Relaxed crystal structures

La3Ga2Al3O12 (I41/acd), relaxed in r2SCAN:
{"group": "I4_1/acd", "origin": 2, "cell": {"a": 12.496, "c": 12.479}, "sites": [["La", "16e", 0.1237, 0, 0.25], ["La", "8b", 0, 0.25, 0.125], ["Al", "16c", 0, 0, 0], ["Ga", "16e", 0.374, 0, 0.25], ["Al", "8a", 0, 0.25, 0.375], ["O", "32g", -0.0321, 0.0478, 0.1443], ["O", "32g", 0.1447, -0.0294, 0.0472], ["O", "32g", 0.044, 0.1472, -0.0352]]}

La2YGa2Al3O12 (I41/acd), relaxed in r2SCAN:
{"group": "I4_1/acd", "origin": 2, "cell": {"a": 12.389, "c": 12.315}, "sites": [["La", "16e", 0.1231, 0, 0.25], ["Y", "8b", 0, 0.25, 0.125], ["Al", "16c", 0, 0, 0], ["Ga", "16e", 0.3746, 0, 0.25], ["Al", "8a", 0, 0.25, 0.375], ["O", "32g", -0.0324, 0.0531, 0.1443], ["O", "32g", 0.1444, -0.0303, 0.0486], ["O", "32g", 0.0431, 0.1493, -0.0306]]}

La3Ga3Cr2O12 (Ia-3d), relaxed in r2SCAN:
{"group": "Ia-3d", "cell": {"a": 12.658}, "sites": [["La", "24c", 0.125, 0, 0.25], ["Cr", "16a", 0, 0, 0], ["Ga", "24d", 0.375, 0, 0.25], ["O", "96h", -0.0316, 0.0502, 0.148]]}

La3Co2Ga3O12 (Ia-3d), relaxed in r2SCAN:
{"group": "Ia-3d", "cell": {"a": 12.531}, "sites": [["La", "24c", 0.125, 0, 0.25], ["Co", "16a", 0, 0, 0], ["Ga", "24d", 0.375, 0, 0.25], ["O", "96h", -0.0313, 0.0484, 0.1452]]}

La3Ga2AlCr2O12 (I41/acd), relaxed in r2SCAN:
{"group": "I4_1/acd", "origin": 2, "cell": {"a": 12.618, "c": 12.601}, "sites": [["La", "16e", 0.1238, 0, 0.25], ["La", "8b", 0, 0.25, 0.125], ["Cr", "16c", 0, 0, 0], ["Ga", "16e", 0.3741, 0, 0.25], ["Al", "8a", 0, 0.25, 0.375], ["O", "32g", -0.0324, 0.0509, 0.1479], ["O", "32g", 0.1482, -0.03, 0.0503], ["O", "32g", 0.0468, 0.1503, -0.0357]]}

La3Ga2AlCr2O12 (I-42d), relaxed in r2SCAN:
{"group": "I-42d", "cell": {"a": 12.61, "c": 12.617}, "sites": [["La", "8d", 0.1262, 0.25, 0.125], ["La", "8d", 0.625, 0.25, 0.125], ["La", "8c", 0, 0, 0.2502], ["Cr", "16e", -0.0004, 0.2509, 0.8741], ["Al", "8d", 0.3757, 0.25, 0.125], ["Ga", "8d", 0.8753, 0.25, 0.125], ["Ga", "4a", 0, 0, 0], ["Ga", "4b", 0, 0, 0.5], ["O", "16e", -0.0311, 0.3005, 0.0229], ["O", "16e", 0.1476, 0.2182, -0.0747], ["O", "16e", 0.051, 0.3986, -0.1562], ["O", "16e", 0.0346, 0.2034, -0.2756], ["O", "16e", -0.1506, 0.2863, -0.1724], ["O", "16e", -0.0502, 0.1024, -0.0939]]}

La3Ga2AlCr2O12 (P1), relaxed in r2SCAN:
{"group": "P1", "cell": {"a": 5.348, "b": 5.353, "c": 7.847, "alpha": 90.13, "beta": 90.03, "gamma": 91.9}, "sites": [["Ga", "1a", 0.99, 0.12, 0.25], ["La", "1a", 0.4905, 0.6221, 0.2461], ["La", "1a", -0.0379, 1.0946, 0.7423], ["La", "1a", 0.4552, 0.5874, 0.7428], ["Cr", "1a", 0.4694, 0.1113, 0.002], ["Cr", "1a", -0.022, 0.599, 0.4881], ["Ga", "1a", -0.0203, 0.6, 0.0033], ["Al", "1a", 0.4643, 0.1116, 0.4879], ["O", "1a", -0.0061, 0.4848, 0.2464], ["O", "1a", 0.358, 1.1252, 0.2482], ["O", "1a", 0.9339, 0.6499, 0.7411], ["O", "1a", 0.5176, 0.0676, 0.7409], ["O", "1a", 0.6704, 0.4215, -0.0071], ["O", "1a", 0.801, 0.934, 0.0732], ["O", "1a", 0.6669, 0.3974, 0.4927], ["O", "1a", 0.7907, 0.9302, 0.4216], ["O", "1a", 0.2786, 0.7993, 0.9953], ["O", "1a", 0.1896, 0.3167, 0.9463], ["O", "1a", 0.2853, 0.812, 0.4954], ["O", "1a", 0.1913, 0.3174, 0.5381]]}
